Relaxed point defects in Bi4Te3S3 (R3m)

Each is one defect in a periodic cell, named by the atoms that it adds and removes. Nearby atoms may have rearranged, and its site needn't be the most stable one. Unless it was free, the lattice is the bulk crystal's, which may come from another functional.

Zr in place of one Bi atom (Bi27S21Te21Zr, charge +1), relaxed in r2SCAN+rVV10:
70
Lattice="-8.3919 -7.2676 0 2.098 -10.9013 0 0 -2.4225 19.9114" pbc="T T T"
Zr 2.082 -10.897 0.028
Bi -4.233 -14.555 0.076
Bi -6.292 -10.866 0.087
Bi -2.093 -10.923 0.078
Bi -4.195 -7.272 0.078
Bi 0.016 -7.246 0.083
Bi -2.128 -3.599 0.074
S 0.169 -9.786 1.295
S -6.476 -6.138 1.293
S -0.023 -2.205 1.303
S -6.311 -13.297 1.412
S -2.126 -13.337 1.413
S -4.161 -9.7 1.412
S -2.105 -6.047 1.4
Te -6.276 -15.753 4.369
Te -4.178 -12.125 4.377
Te 0.019 -12.118 4.373
Te -6.271 -8.486 4.37
Te -2.067 -8.489 4.365
Te -4.187 -4.857 4.369
Te 0.02 -4.838 4.369
Bi -6.29 -18.17 6.176
Bi -4.197 -14.537 6.177
Bi -6.29 -10.898 6.18
Bi -2.093 -10.905 6.177
Bi -4.192 -7.27 6.179
Bi 0.004 -7.266 6.175
Bi -2.098 -3.631 6.176
S -4.191 -16.962 7.969
S -6.291 -13.323 7.972
S -2.095 -13.324 7.971
S -4.19 -9.691 7.972
S 0.002 -9.693 7.967
S -2.095 -6.057 7.972
S 0.004 -2.425 7.97
Bi -6.29 -15.743 9.695
Bi -4.19 -12.111 9.697
Bi 0.006 -12.113 9.699
Bi -6.286 -8.477 9.698
Bi -2.091 -8.48 9.699
Bi -4.19 -4.845 9.697
Bi 0.006 -4.844 9.697
Te -6.303 -18.158 11.512
Te -4.209 -14.53 11.512
Te -6.305 -10.895 11.514
Te -2.111 -10.901 11.519
Te -4.209 -7.261 11.514
Te -0.01 -7.26 11.517
Te -2.113 -3.628 11.522
Te -6.281 -13.339 14.648
Te -4.18 -9.691 14.643
Te 0.012 -9.682 14.64
Te -2.091 -6.064 14.644
Te 0.017 -2.424 14.632
Te -4.182 -16.945 14.657
Te -2.104 -13.324 14.653
Bi -2.123 -15.772 16.427
Bi -6.324 -15.711 16.44
Bi -4.179 -12.106 16.434
Bi 0.001 -12.105 16.445
Bi -0.016 -4.83 16.446
Bi -6.303 -8.489 16.452
Bi -2.105 -8.479 16.462
S -2.127 -10.885 18.241
S -6.301 -18.381 18.343
S -4.21 -14.519 18.27
S 0.187 -14.435 18.332
S -6.477 -10.795 18.331
S -4.194 -7.255 18.258
S 0.014 -7.273 18.257

Zr in place of one Bi atom (Bi27S21Te21Zr, charge -1), relaxed in r2SCAN+rVV10:
70
Lattice="-8.3919 -7.2676 0 2.098 -10.9013 0 0 -2.4225 19.9114" pbc="T T T"
Bi -4.247 -14.566 0.107
Bi -6.288 -10.873 0.113
Bi -2.102 -10.928 0.09
Zr 2.074 -10.906 0.064
Bi -4.195 -7.296 0.054
Bi -0.015 -7.267 0.092
Bi -2.13 -3.601 0.092
S 0.173 -9.814 1.311
S -6.455 -6.189 1.282
S 0.009 -2.205 1.317
S -2.122 -13.367 1.402
S -6.326 -13.32 1.403
S -4.148 -9.705 1.409
S -2.122 -6.081 1.386
Te -6.274 -15.754 4.334
Te -4.176 -12.12 4.336
Te 0.021 -12.12 4.338
Te -6.272 -8.487 4.338
Te -2.065 -8.489 4.332
Te -4.187 -4.861 4.325
Te 0.015 -4.837 4.319
Bi -6.292 -18.169 6.139
Bi -4.195 -14.534 6.136
Bi -6.293 -10.9 6.138
Bi -2.095 -10.903 6.14
Bi -4.195 -7.268 6.141
Bi 0.003 -7.264 6.135
Bi -2.102 -3.631 6.136
S -4.191 -16.962 7.93
S -6.291 -13.322 7.933
S -2.095 -13.323 7.931
S -4.197 -9.695 7.933
S 0 -9.687 7.927
S -2.095 -6.053 7.929
S -0.004 -2.426 7.927
Bi -6.293 -15.741 9.67
Bi -4.195 -12.11 9.673
Bi 0.003 -12.114 9.674
Bi -6.29 -8.477 9.674
Bi -2.096 -8.476 9.666
Bi -4.195 -4.841 9.67
Bi 0.004 -4.841 9.665
Te -6.306 -18.158 11.493
Te -4.217 -14.53 11.495
Te -6.309 -10.902 11.499
Te -2.113 -10.892 11.492
Te -4.213 -7.259 11.493
Te -0.019 -7.257 11.491
Te -2.118 -3.628 11.499
Te -6.312 -13.394 14.736
Te -2.112 -13.334 14.725
Te -4.167 -9.709 14.715
Te 0.045 -9.677 14.72
Te -2.105 -6.061 14.73
Te 0.038 -2.451 14.72
Te -4.145 -16.953 14.752
Bi -2.118 -15.781 16.541
Bi -4.192 -12.122 16.501
Bi -0.002 -12.119 16.504
Bi -6.321 -15.735 16.564
Bi -6.29 -8.504 16.556
Bi -2.108 -8.492 16.557
Bi -0.026 -4.856 16.554
S -6.301 -18.442 18.346
S -4.196 -14.532 18.326
S 0.208 -14.423 18.349
S -2.132 -10.922 18.256
S -6.487 -10.83 18.346
S 0.023 -7.325 18.291
S -4.154 -7.237 18.28

Zr in place of one Bi atom (Bi27S21Te21Zr, atomic moments summing to 0.6 μB), relaxed in r2SCAN+rVV10:
70
Lattice="-8.3919 -7.2676 0 2.098 -10.9013 0 0 -2.4225 19.9114" pbc="T T T"
Zr 2.078 -10.893 0.028
Bi -4.24 -14.556 0.073
Bi -6.288 -10.865 0.081
Bi -2.098 -10.919 0.068
Bi -4.192 -7.279 0.056
Bi 0.004 -7.252 0.072
Bi -2.129 -3.595 0.066
S 0.168 -9.794 1.284
S -6.469 -6.156 1.27
S -0.007 -2.195 1.29
S -6.319 -13.299 1.389
S -2.126 -13.346 1.389
S -4.156 -9.7 1.396
S -2.111 -6.055 1.377
Te -6.273 -15.753 4.361
Te -4.176 -12.123 4.366
Te 0.021 -12.119 4.365
Te -6.27 -8.484 4.363
Te -2.065 -8.488 4.359
Te -4.185 -4.856 4.359
Te 0.02 -4.839 4.361
Bi -6.29 -18.17 6.17
Bi -4.195 -14.536 6.17
Bi -6.288 -10.899 6.173
Bi -2.093 -10.905 6.17
Bi -4.192 -7.269 6.172
Bi 0.005 -7.267 6.169
Bi -2.097 -3.631 6.17
S -4.19 -16.962 7.961
S -6.289 -13.322 7.964
S -2.093 -13.323 7.963
S -4.19 -9.692 7.963
S 0.003 -9.69 7.959
S -2.094 -6.054 7.963
S 0.003 -2.424 7.961
Bi -6.289 -15.742 9.694
Bi -4.189 -12.11 9.696
Bi 0.007 -12.113 9.698
Bi -6.285 -8.476 9.697
Bi -2.091 -8.478 9.695
Bi -4.19 -4.844 9.696
Bi 0.007 -4.842 9.694
Te -6.302 -18.158 11.514
Te -4.21 -14.529 11.512
Te -6.304 -10.895 11.514
Te -2.109 -10.897 11.516
Te -4.21 -7.261 11.513
Te -0.012 -7.258 11.514
Te -2.112 -3.626 11.52
Te -4.165 -16.939 14.687
Te -6.296 -13.362 14.671
Te -2.112 -13.317 14.677
Te -4.176 -9.694 14.662
Te 0.02 -9.669 14.66
Te -2.099 -6.052 14.669
Te 0.02 -2.426 14.659
Bi -2.123 -15.768 16.47
Bi -6.327 -15.713 16.485
Bi -4.19 -12.104 16.459
Bi -0.005 -12.101 16.465
Bi -6.299 -8.489 16.488
Bi -2.11 -8.476 16.496
Bi -0.022 -4.835 16.488
S -2.134 -10.893 18.232
S -6.303 -18.402 18.325
S -4.208 -14.519 18.278
S 0.197 -14.418 18.321
S -6.486 -10.798 18.324
S 0.013 -7.29 18.254
S -4.179 -7.24 18.254

Zr in place of one Bi atom (Bi27S21Te21Zr, charge +1), relaxed in HSE06:
70
Lattice="-8.3919 -7.2676 0 2.098 -10.9013 0 0 -2.4225 19.9114" pbc="T T T"
Bi -4.235 -14.563 0.043
Bi -2.093 -10.926 0.046
Bi -4.193 -7.276 0.045
Bi -2.123 -3.595 0.043
Bi -6.293 -10.865 0.051
Bi 0.022 -7.25 0.051
S 0.166 -9.788 1.233
S -6.476 -6.139 1.232
S -0.019 -2.199 1.242
S -6.313 -13.294 1.342
S -2.128 -13.34 1.345
S -4.161 -9.704 1.344
S -2.106 -6.047 1.325
Te -6.274 -15.75 4.439
Te -4.179 -12.116 4.44
Te 0.017 -12.121 4.438
Te -6.273 -8.486 4.44
Te -2.075 -8.484 4.437
Te -4.178 -4.855 4.44
Te 0.02 -4.846 4.442
Bi -6.292 -18.17 6.209
Bi -4.195 -14.535 6.211
Bi -6.291 -10.9 6.215
Bi -2.094 -10.903 6.212
Bi -4.193 -7.27 6.213
Bi 0.003 -7.269 6.21
Bi -2.097 -3.633 6.211
S -4.19 -16.964 7.983
S -6.292 -13.323 7.987
S -2.093 -13.324 7.986
S -4.191 -9.691 7.987
S 0.005 -9.692 7.982
S -2.094 -6.057 7.987
S 0.003 -2.425 7.984
Bi -6.286 -15.743 9.693
Bi -4.187 -12.11 9.694
Bi 0.009 -12.112 9.696
Bi -6.283 -8.476 9.696
Bi -2.088 -8.476 9.693
Bi -4.187 -4.847 9.693
Bi 0.008 -4.844 9.693
Te -6.3 -18.16 11.489
Te -4.206 -14.53 11.485
Te -6.304 -10.901 11.49
Te -2.106 -10.893 11.486
Te -4.203 -7.266 11.488
Te -0.009 -7.261 11.486
Te -2.112 -3.63 11.49
Te -4.19 -16.953 14.686
Te -6.288 -13.334 14.677
Te -2.101 -13.326 14.682
Te -4.188 -9.691 14.669
Te 0.011 -9.686 14.668
Te -2.093 -6.056 14.671
Te 0.01 -2.419 14.659
Bi -2.129 -15.777 16.426
Bi -6.326 -15.704 16.436
Bi -4.174 -12.112 16.432
Bi 0.003 -12.104 16.445
Bi -6.304 -8.495 16.453
Bi -2.105 -8.48 16.46
Bi -0.018 -4.828 16.45
S -2.131 -10.885 18.224
S -4.191 -7.254 18.244
S 0.014 -7.275 18.241
S -6.3 -18.385 18.323
S -4.212 -14.516 18.26
S 0.192 -14.426 18.317
S -6.485 -10.788 18.322
Zr 2.081 -13.317 19.897

Zr in place of one Bi atom (Bi27S21Te21Zr, atomic moments summing to 0.6 μB), loosely relaxed in HSE06:
70
Lattice="-8.3919 -7.2676 0 2.098 -10.9013 0 0 -2.4225 19.9114" pbc="T T T"
Bi -4.245 -14.559 0.041
Bi -6.289 -10.858 0.046
Bi -2.093 -10.923 0.035
Bi -4.198 -7.283 0.026
Bi 0.009 -7.255 0.039
Bi -2.128 -3.588 0.035
S 0.168 -9.795 1.225
S -6.47 -6.154 1.217
S -0.004 -2.189 1.234
S -6.32 -13.292 1.315
S -2.13 -13.35 1.318
S -4.152 -9.705 1.323
S -2.113 -6.055 1.295
Te -6.274 -15.748 4.432
Te -4.183 -12.112 4.423
Te 0.017 -12.122 4.428
Te -6.27 -8.483 4.434
Te -2.081 -8.479 4.431
Te -4.175 -4.856 4.436
Te 0.017 -4.848 4.434
Bi -6.291 -18.168 6.2
Bi -4.195 -14.535 6.201
Bi -6.293 -10.898 6.205
Bi -2.093 -10.902 6.202
Bi -4.193 -7.27 6.205
Bi 0.002 -7.27 6.198
Bi -2.095 -3.633 6.2
S -4.187 -16.964 7.97
S -6.292 -13.322 7.975
S -2.091 -13.324 7.972
S -4.191 -9.692 7.974
S 0.006 -9.687 7.97
S -2.091 -6.056 7.972
S -0.001 -2.424 7.97
Bi -6.283 -15.743 9.687
Bi -4.186 -12.109 9.687
Bi 0.009 -12.111 9.69
Bi -6.283 -8.476 9.688
Bi -2.088 -8.475 9.684
Bi -4.186 -4.846 9.686
Bi 0.007 -4.843 9.686
Te -6.298 -18.16 11.479
Te -4.205 -14.527 11.474
Te -6.305 -10.903 11.481
Te -2.104 -10.887 11.471
Te -4.201 -7.268 11.478
Te -0.008 -7.262 11.472
Te -2.111 -3.629 11.473
Te -4.178 -16.957 14.732
Te -6.311 -13.352 14.724
Te -2.108 -13.317 14.723
Te -4.189 -9.689 14.704
Te 0.026 -9.677 14.709
Te -2.098 -6.043 14.713
Te 0.016 -2.426 14.699
Bi -2.132 -15.775 16.475
Bi -6.329 -15.704 16.488
Bi -4.183 -12.111 16.459
Bi 0.002 -12.103 16.472
Bi -6.305 -8.497 16.497
Bi -2.107 -8.476 16.5
Bi -0.022 -4.831 16.499
S -2.136 -10.893 18.221
S 0.016 -7.291 18.243
S -4.175 -7.24 18.244
S -6.301 -18.401 18.309
S -4.209 -14.517 18.274
S 0.203 -14.415 18.304
S -6.485 -10.795 18.309
Zr 2.08 -13.315 19.897

Zr in place of one Bi atom (Bi27S21Te21Zr, charge -1), relaxed in HSE06:
70
Lattice="-8.3919 -7.2676 0 2.098 -10.9013 0 0 -2.4225 19.9114" pbc="T T T"
Zr 2.073 -10.904 0.022
Bi -4.197 -7.298 0.022
Bi -4.251 -14.566 0.071
Bi -6.287 -10.87 0.072
Bi -2.103 -10.928 0.053
Bi -0.01 -7.267 0.054
Bi -2.133 -3.596 0.055
S -6.456 -6.184 1.229
S -2.124 -13.369 1.334
S -6.327 -13.315 1.333
S 0.171 -9.811 1.254
S -4.149 -9.708 1.343
S -2.121 -6.08 1.312
S 0.011 -2.2 1.263
Te -6.277 -15.753 4.397
Te -4.18 -12.119 4.398
Te 0.017 -12.117 4.397
Te -6.276 -8.482 4.401
Te -2.079 -8.486 4.401
Te -4.185 -4.857 4.402
Te 0.016 -4.847 4.399
Bi -6.294 -18.17 6.171
Bi -4.2 -14.536 6.17
Bi -6.293 -10.9 6.173
Bi -2.096 -10.905 6.174
Bi -4.198 -7.27 6.177
Bi 0 -7.271 6.17
Bi -2.099 -3.631 6.171
S -4.19 -16.964 7.942
S -6.292 -13.323 7.947
S -2.095 -13.325 7.943
S -4.196 -9.697 7.945
S 0.002 -9.688 7.939
S -2.094 -6.055 7.942
S -0.003 -2.428 7.939
Bi -6.289 -15.742 9.665
Bi -4.19 -12.109 9.668
Bi 0.005 -12.113 9.666
Bi -6.286 -8.475 9.666
Bi -2.092 -8.477 9.66
Bi -4.189 -4.843 9.663
Bi 0.005 -4.843 9.659
Te -6.305 -18.163 11.459
Te -4.207 -14.533 11.459
Te -6.307 -10.9 11.46
Te -2.106 -10.891 11.46
Te -4.208 -7.263 11.458
Te -0.016 -7.263 11.456
Te -2.111 -3.628 11.461
Te -4.15 -16.957 14.789
Te -6.32 -13.4 14.774
Te -2.114 -13.328 14.767
Te -4.17 -9.706 14.758
Te 0.045 -9.673 14.761
Te -2.1 -6.059 14.767
Te 0.033 -2.45 14.76
Bi -2.124 -15.791 16.538
Bi -4.186 -12.124 16.501
Bi 0.003 -12.118 16.513
Bi -6.328 -15.726 16.567
Bi -6.296 -8.509 16.562
Bi -2.108 -8.492 16.563
Bi -0.029 -4.855 16.565
S -2.137 -10.921 18.239
S -6.297 -18.445 18.327
S -4.195 -14.529 18.311
S 0.214 -14.419 18.332
S -6.492 -10.821 18.331
S 0.026 -7.325 18.274
S -4.15 -7.234 18.264
